Relaxed point defects in AgAuI4 (C2/c)

Each is one defect in a periodic cell, named by the atoms that it adds and removes. Nearby atoms may have rearranged, and its site needn't be the most stable one. Unless it was free, the lattice is the bulk crystal's, which may come from another functional.

One Ag vacancy (Ag9Au10I40), relaxed in r2SCAN+rVV10:
59
Lattice="-7.1704 10.9379 0.1535 -7.1704 -10.9379 0.1535 -20.6115 0 13.2919" pbc="T T T"
Au -7.137 -6.557 0.174
Au -7.155 -2.184 0.155
Au -7.156 2.196 0.158
Au -7.145 6.577 0.17
Au -14.301 0.018 0.329
I -2.271 0.007 1.298
I -9.48 -2.144 1.438
I -9.493 2.274 1.418
I -9.446 -6.557 1.469
I -9.464 6.65 1.467
I -6.093 -3.681 2.095
I -6.116 0.686 2.098
I -13.202 -1.49 2.238
I -13.248 -5.876 2.254
I -13.201 2.919 2.259
Ag -8.738 -4.506 3.4
Ag -8.738 -0.056 3.4
Ag -8.738 4.308 3.4
Ag -15.909 -2.146 3.553
I -11.383 -3.681 4.704
I -11.36 0.686 4.701
I -11.399 5.062 4.699
I -18.616 2.919 4.847
I -18.616 -1.49 4.869
I -15.153 -8.664 5.535
I -15.183 -4.288 5.486
I -15.206 0.007 5.501
I -15.201 4.381 5.484
I -15.166 8.793 5.515
Au -17.49 -8.742 6.795
Au -17.501 -4.361 6.783
Au -17.516 0.018 6.777
Au -17.51 4.381 6.779
Au -17.491 8.754 6.798
I -19.828 -8.813 8.062
I -19.821 -4.432 8.071
I -19.826 -0.011 8.093
I -19.818 4.354 8.098
I -19.815 8.702 8.083
I -16.442 -2.856 8.731
I -16.414 1.512 8.702
I -23.576 -5.058 8.862
I -23.598 -0.673 8.885
I -23.614 3.707 8.894
Ag -19.044 -2.098 10.046
Ag -19.044 2.278 10.046
Ag -26.214 -4.303 10.199
Ag -26.214 0.085 10.199
Ag -26.214 4.455 10.199
I -21.645 -2.856 11.36
I -21.674 1.512 11.39
I -21.683 5.88 11.382
I -28.83 -0.673 11.513
I -28.815 3.707 11.504
I -25.44 -6.584 12.147
I -25.443 -2.236 12.162
I -25.43 2.125 12.183
I -25.438 6.505 12.174
I -32.603 -0.011 12.305

Pt in place of one Au atom (Ag8Au7I32Pt, charge +1), loosely relaxed in r2SCAN+rVV10:
48
Lattice="-7.1704 -6.5627 0.1535 7.1704 -10.9379 -0.1535 0.8998 -6.5627 12.8315" pbc="T T T"
Pt 0.018 -17.482 0.011
Au 0.105 -4.195 0.153
I 4.801 -10.92 1.104
I -2.375 -13.132 1.196
I -2.326 -8.683 1.271
I -2.272 -4.297 1.342
I 0.771 -15.294 1.414
I 1.015 -10.333 1.896
I 1.076 -5.943 1.912
I -6.059 -8 2.17
Ag 5.622 -13.192 3.159
Ag -1.722 -11.051 3.155
Ag -1.876 -15.45 3.263
Ag -1.557 -6.677 3.309
I 2.993 -16.789 4.383
I 2.946 -12.468 4.426
I 2.824 -8.119 4.394
I -4.26 -10.288 4.511
I -0.865 -13.156 5.102
I -0.841 -17.481 5.209
I -0.854 -8.808 5.213
I -0.761 -4.396 5.251
Au 4.067 -15.333 6.34
Au -3.179 -13.202 6.435
Au 4.016 -10.961 6.367
Au -3.193 -8.811 6.466
I 1.643 -19.771 7.571
I 1.715 -15.345 7.572
I 1.71 -6.725 7.643
I 1.699 -11.02 7.685
I 5.123 -13.86 8.308
I -1.989 -16.034 8.399
I -2.098 -11.677 8.36
I -2.127 -7.334 8.415
Ag 2.414 -17.417 9.492
Ag 2.556 -13.053 9.619
Ag -4.706 -10.875 9.671
Ag 2.864 -8.585 9.653
I 6.994 -16.038 10.681
I -0.186 -18.125 10.884
I -0.145 -13.736 10.904
I 0.142 -8.708 11.423
I 3.191 -19.72 11.486
I 3.212 -15.363 11.528
I 3.265 -10.925 11.595
I -3.869 -13.066 11.745
Au 0.813 -19.822 12.676
Au 0.892 -15.312 12.816

Pt in place of one Au atom (Ag8Au7I32Pt, charge -1), loosely relaxed in r2SCAN+rVV10:
48
Lattice="-7.1704 -6.5627 0.1535 7.1704 -10.9379 -0.1535 0.8998 -6.5627 12.8315" pbc="T T T"
Au 0.006 -13.114 0.004
I 4.87 -10.899 1.123
I -2.397 -8.637 1.194
I -2.362 -4.328 1.2
I -2.338 -13.069 1.252
I 1.043 -5.857 1.932
I 1.085 -14.578 1.97
I 0.973 -10.241 1.964
I -6.099 -7.984 2.045
Ag 5.583 -13.146 2.983
Ag -1.558 -15.426 3.217
Ag -1.628 -11.019 3.243
Ag -1.6 -6.64 3.213
I 2.924 -16.84 4.344
I 2.938 -12.415 4.381
I 2.979 -8.054 4.356
I -4.175 -10.248 4.569
I -0.846 -4.287 5.142
I -0.809 -17.473 5.236
I -0.787 -13.092 5.207
I -0.799 -8.656 5.212
Au 4.004 -15.312 6.281
Au 4.019 -10.935 6.336
Au -3.124 -13.122 6.468
Au -3.107 -8.741 6.525
I 1.7 -15.399 7.604
I 1.686 -10.979 7.602
I 1.701 -6.578 7.566
I 1.74 -19.764 7.664
I 5.084 -13.806 8.229
I -2.089 -15.999 8.446
I -2.046 -11.638 8.422
I -2.033 -7.211 8.461
Ag 2.497 -17.404 9.599
Ag 2.532 -13.037 9.577
Ag 2.449 -8.619 9.58
Ag -4.703 -10.895 9.807
I 6.957 -16.042 10.752
I -0.107 -13.791 10.842
I -0.18 -9.458 10.829
I -0.151 -18.185 10.875
I 3.248 -19.702 11.591
I 3.262 -15.379 11.618
I 3.234 -10.969 11.556
I -4.008 -13.125 11.678
Pt 8.049 -17.483 12.659
Au 0.881 -15.295 12.819
Au 0.888 -10.925 12.801

Pt in place of one Au atom (Ag8Au7I32Pt, atomic moments summing to 0.8 μB), relaxed in r2SCAN+rVV10:
48
Lattice="-7.1704 -6.5627 0.1535 7.1704 -10.9379 -0.1535 0.8998 -6.5627 12.8315" pbc="T T T"
I 4.911 -10.948 1.131
I -2.334 -13.08 1.249
I -2.389 -8.614 1.174
I -2.355 -4.292 1.235
I 1.049 -5.845 1.939
I 1.082 -14.581 1.969
I 0.959 -10.24 1.976
I -6.067 -7.998 2.037
Ag 5.594 -13.099 3.023
Ag -1.565 -15.361 3.231
Ag -1.626 -11.025 3.24
Ag -1.612 -6.633 3.196
I 2.911 -16.838 4.348
I 2.927 -12.415 4.366
I 2.968 -8.04 4.376
I -4.16 -10.252 4.574
I -0.87 -4.262 5.11
I -0.82 -17.463 5.206
I -0.794 -13.084 5.22
I -0.81 -8.618 5.2
Au 3.994 -15.313 6.279
Au 4.014 -10.935 6.317
Au -3.127 -13.113 6.487
Au -3.102 -8.739 6.527
I 1.705 -15.424 7.61
I 1.684 -10.977 7.588
I 1.706 -6.575 7.594
I 1.755 -19.784 7.685
I 5.06 -13.796 8.224
I -2.088 -16.01 8.432
I -2.043 -11.636 8.442
I -2.022 -7.208 8.454
Ag 2.506 -17.411 9.61
Ag 2.533 -13.028 9.582
Ag 2.45 -8.681 9.567
Ag -4.717 -10.943 9.771
I 6.947 -16.039 10.762
I -0.077 -13.798 10.831
I -0.183 -9.459 10.833
I -0.157 -18.191 10.87
I 3.237 -19.742 11.56
I 3.277 -15.419 11.634
I 3.227 -10.962 11.565
I -4.032 -13.088 11.664
Pt 8.06 -17.487 12.662
Au 0.903 -19.696 12.821
Au 0.892 -15.302 12.817
Au 0.885 -10.913 12.815

One I vacancy (Ag8Au8I31, charge +1), relaxed in r2SCAN+rVV10:
47
Lattice="-7.1704 -6.5627 0.1535 7.1704 -10.9379 -0.1535 0.8998 -6.5627 12.8315" pbc="T T T"
Au 0.002 -13.153 0.026
Au -7.073 -6.618 0.157
I 4.929 -10.968 1.129
I -2.317 -8.693 1.249
I -2.349 -13.09 1.268
I -2.285 -4.391 1.311
I 1.038 -10.251 1.927
I 1.122 -5.873 1.936
I 1.033 -14.671 1.977
I -5.99 -8.097 2.101
Ag 5.657 -13.107 3.121
Ag -1.6 -10.975 3.23
Ag -1.642 -15.352 3.259
Ag -1.535 -6.652 3.26
I 2.728 -12.603 4.161
I 2.99 -16.796 4.399
I 2.957 -8.045 4.405
I -4.19 -10.223 4.579
I -0.856 -17.442 5.213
I -0.805 -4.247 5.203
I -0.825 -13.005 5.275
I -0.799 -8.659 5.25
Au 3.92 -11.097 6.045
Au 4.036 -15.261 6.326
Au -3.164 -13.114 6.512
Au -3.135 -8.708 6.515
I 1.696 -19.689 7.614
I 1.693 -15.29 7.592
I 1.669 -6.588 7.623
I 1.928 -10.782 7.682
I 5.108 -13.745 8.271
I -2.097 -11.631 8.448
I -2.091 -7.207 8.473
Ag 2.456 -17.41 9.576
Ag 2.5 -13.089 9.598
Ag 2.204 -8.644 9.602
Ag -4.677 -10.808 9.717
I 7.09 -16.008 10.767
I -0.147 -13.828 10.838
I -0.111 -18.174 10.908
I -0.248 -9.475 10.909
I 3.237 -10.947 11.515
I 3.262 -19.823 11.632
I 3.26 -15.397 11.569
I -3.872 -13.284 11.661
Au 0.909 -15.305 12.811
Au 0.919 -10.951 12.823

One I vacancy (Ag8Au8I31, charge -1), loosely relaxed in r2SCAN+rVV10:
47
Lattice="-7.1704 -6.5627 0.1535 7.1704 -10.9379 -0.1535 0.8998 -6.5627 12.8315" pbc="T T T"
Au -0.03 -17.461 0.028
Au 0.018 -8.721 0.047
Au -0.013 -4.324 0.013
I -2.439 -12.858 1.099
I 4.814 -10.836 1.161
I -2.317 -4.365 1.338
I -2.303 -8.66 1.356
I 0.924 -14.585 1.927
I 1.092 -10.292 1.946
I 1.134 -5.852 1.916
I -6.188 -8.009 2.208
Ag -2.013 -15.103 2.875
Ag 5.785 -13.373 3.153
Ag -1.508 -11.005 3.296
Ag -1.462 -6.646 3.36
I 3 -16.852 4.362
I 3.388 -12.443 4.367
I 2.867 -8.161 4.439
I -4.159 -10.298 4.581
I -0.887 -13.238 5.1
I -0.775 -8.762 5.293
I -0.719 -4.41 5.325
Au 4.01 -15.348 6.33
Au 4.148 -10.991 6.415
Au -3.173 -13.216 6.507
Au -3.124 -8.796 6.539
I 1.584 -15.461 7.477
I 1.709 -19.783 7.668
I 1.545 -10.994 7.675
I 1.708 -6.657 7.688
I -1.85 -16.023 8.332
I 4.985 -13.833 8.317
I -2.077 -11.688 8.406
I -2.074 -7.24 8.463
Ag 2.299 -13.063 9.435
Ag 2.57 -8.82 9.413
Ag 2.501 -17.359 9.539
Ag -4.57 -10.879 9.826
I 6.987 -15.963 10.736
I -0.096 -18.093 10.795
I -0.134 -13.724 10.969
I -0.266 -9.368 10.978
I 3.216 -15.321 11.533
I 3.186 -10.831 11.503
I 3.255 -19.727 11.63
I -3.958 -13.178 11.729
Au 0.861 -19.616 12.777

One I vacancy (Ag8Au8I31, atomic moments summing to 0.8 μB), relaxed in r2SCAN+rVV10:
47
Lattice="-7.1704 -6.5627 0.1535 7.1704 -10.9379 -0.1535 0.8998 -6.5627 12.8315" pbc="T T T"
Au 0.013 -8.728 0.04
Au -0.045 -4.329 0.028
Au 0.01 -17.447 0.056
I -2.398 -12.836 1.041
I 4.854 -10.841 1.185
I -2.33 -8.672 1.293
I -2.356 -4.359 1.327
I 0.956 -14.561 1.914
I 1.088 -5.834 1.94
I 1.077 -10.273 1.956
I -6.153 -8.009 2.213
Ag -2.012 -15.056 2.831
Ag 5.669 -13.284 3.082
Ag -1.532 -11.025 3.26
Ag -1.536 -6.653 3.304
I 3.003 -16.831 4.398
I 3.25 -12.43 4.39
I 2.851 -8.139 4.397
I -4.159 -10.299 4.568
I -0.886 -13.29 5.067
I -0.781 -8.744 5.222
I -0.764 -4.303 5.298
Au 4.033 -15.338 6.356
Au -3.164 -13.233 6.466
Au 3.939 -10.985 6.457
Au -3.093 -8.814 6.517
I 1.668 -15.493 7.575
I 1.411 -11.15 7.633
I 1.702 -6.678 7.639
I 1.77 -19.823 7.679
I 5.049 -13.818 8.32
I -2.103 -16.053 8.424
I -2.069 -11.729 8.396
I -2.007 -7.266 8.423
Ag 2.352 -8.839 9.422
Ag 2.448 -13.051 9.539
Ag 2.672 -17.38 9.631
Ag -4.619 -10.918 9.811
I -0.029 -18.098 10.751
I 7.009 -15.969 10.767
I -0.124 -13.77 10.933
I -0.262 -9.354 10.979
I 3.143 -10.85 11.506
I 3.324 -19.717 11.626
I 3.256 -15.315 11.621
I -3.948 -13.159 11.729
Au 0.918 -19.609 12.744

One I vacancy (Ag8Au8I31, charge +1), relaxed in HSE06:
47
Lattice="-7.1704 -6.5627 0.1535 7.1704 -10.9379 -0.1535 0.8998 -6.5627 12.8315" pbc="T T T"
Au 0.009 -17.479 0.103
Au 0.027 -8.76 0.108
I -2.304 -12.865 1.055
I 4.859 -10.915 1.183
I -2.298 -8.678 1.327
I -2.3 -4.308 1.251
I 1.057 -14.516 1.84
I 1.074 -5.777 1.95
I 1.084 -10.184 2.074
I -6.169 -7.988 2.247
Ag -2.003 -15.143 2.773
Ag 5.62 -13.269 3.124
Ag -1.563 -10.985 3.279
Ag -1.622 -6.573 3.271
I 2.911 -16.741 4.38
I 3.124 -12.376 4.37
I 2.923 -8.028 4.455
I -4.136 -10.222 4.576
I -0.765 -13.429 4.876
I -0.796 -8.634 5.248
I -0.872 -4.292 5.291
Au 3.957 -15.326 6.346
Au -2.88 -13.214 6.404
Au 3.764 -11.01 6.456
Au -3.106 -8.724 6.496
I 1.203 -11.347 7.472
I 1.748 -19.718 7.577
I 1.646 -15.478 7.598
I 2.081 -6.42 7.699
I -1.566 -11.762 8.245
I 4.999 -13.871 8.304
I -2.346 -16.119 8.442
I -2.024 -7.28 8.429
Ag 2.632 -17.364 9.597
Ag 2.552 -13.176 9.715
Ag 2.447 -8.548 9.727
Ag -4.893 -10.814 9.834
I -0.065 -18.184 10.739
I 7.003 -16.096 10.784
I -0.119 -9.424 10.891
I -0.111 -13.918 10.96
I 3.286 -19.766 11.509
I 3.175 -10.991 11.506
I 3.243 -15.419 11.698
I -3.926 -13.134 11.868
Au 0.952 -19.617 12.715
Au 0.908 -10.915 12.825

One I vacancy (Ag8Au8I31, atomic moments summing to 0.7 μB), relaxed in HSE06:
47
Lattice="-7.1704 -6.5627 0.1535 7.1704 -10.9379 -0.1535 0.8998 -6.5627 12.8315" pbc="T T T"
Au 0.017 -8.719 0.042
Au -0.039 -4.332 0.014
Au -0.006 -17.451 0.062
I -2.362 -12.838 1.063
I 4.866 -10.835 1.189
I -2.302 -8.654 1.278
I -2.323 -4.341 1.312
I 0.952 -14.516 1.911
I 1.085 -5.776 1.938
I 1.064 -10.205 1.973
I -6.164 -7.944 2.216
Ag -1.984 -15.073 2.866
Ag 5.674 -13.273 3.101
Ag -1.538 -11.019 3.274
Ag -1.541 -6.641 3.297
I 2.987 -16.778 4.388
I 3.237 -12.381 4.357
I 2.874 -8.102 4.417
I -4.186 -10.243 4.572
I -0.893 -13.274 5.106
I -0.814 -8.736 5.231
I -0.806 -4.313 5.298
Au 4.017 -15.337 6.345
Au 3.973 -10.996 6.436
Au -3.146 -13.233 6.476
Au -3.111 -8.8 6.511
I 1.773 -19.812 7.647
I 1.686 -15.493 7.563
I 1.481 -11.134 7.623
I 1.735 -6.668 7.621
I 5.034 -13.884 8.314
I -2.059 -16.098 8.411
I -2.039 -11.774 8.392
I -2.026 -7.334 8.436
Ag 2.382 -8.826 9.429
Ag 2.445 -13.063 9.55
Ag 2.653 -17.382 9.625
Ag -4.618 -10.912 9.8
I -0.044 -18.163 10.757
I 7.018 -16.027 10.765
I -0.126 -13.82 10.936
I -0.261 -9.429 10.95
I 3.127 -10.879 11.512
I 3.272 -19.74 11.614
I 3.231 -15.319 11.62
I -3.991 -13.187 11.752
Au 0.911 -19.607 12.756

One I vacancy (Ag8Au8I31, charge -1), relaxed in HSE06:
47
Lattice="-7.1704 -6.5627 0.1535 7.1704 -10.9379 -0.1535 0.8998 -6.5627 12.8315" pbc="T T T"
Au 7.145 -10.905 -0.137
Au -0.015 -4.321 0.022
Au 0.002 -8.71 0.059
I -2.391 -12.849 1.116
I 4.839 -10.789 1.123
I -2.301 -4.339 1.319
I -2.291 -8.643 1.352
I 0.937 -14.538 1.925
I 1.112 -5.782 1.94
I 1.087 -10.223 1.956
I -6.197 -7.938 2.21
Ag -1.972 -15.11 2.934
Ag 5.777 -13.309 3.169
Ag -1.486 -11.014 3.317
Ag -1.484 -6.625 3.354
I 3.398 -12.37 4.334
I 2.973 -16.777 4.351
I 2.87 -8.107 4.441
I -4.18 -10.232 4.564
I -0.905 -13.228 5.157
I -0.81 -8.738 5.304
I -0.77 -4.389 5.323
Au 3.998 -15.346 6.327
Au 4.274 -10.995 6.351
Au -3.182 -13.22 6.512
Au -3.144 -8.785 6.522
I 1.607 -15.485 7.461
I 1.709 -19.784 7.621
I 1.574 -10.982 7.697
I 1.713 -6.674 7.657
I -1.748 -16.115 8.323
I 4.976 -13.927 8.337
I -2.105 -11.75 8.425
I -2.092 -7.327 8.476
Ag 2.283 -13.039 9.429
Ag 2.629 -8.88 9.371
Ag 2.488 -17.362 9.546
Ag -4.587 -10.896 9.804
I 7.003 -16.028 10.724
I -0.117 -18.158 10.793
I -0.157 -13.766 10.991
I -0.264 -9.421 10.983
I 3.219 -19.749 11.605
I 3.171 -15.313 11.552
I 3.177 -10.87 11.554
I -3.984 -13.239 11.732
Au 0.866 -19.623 12.774
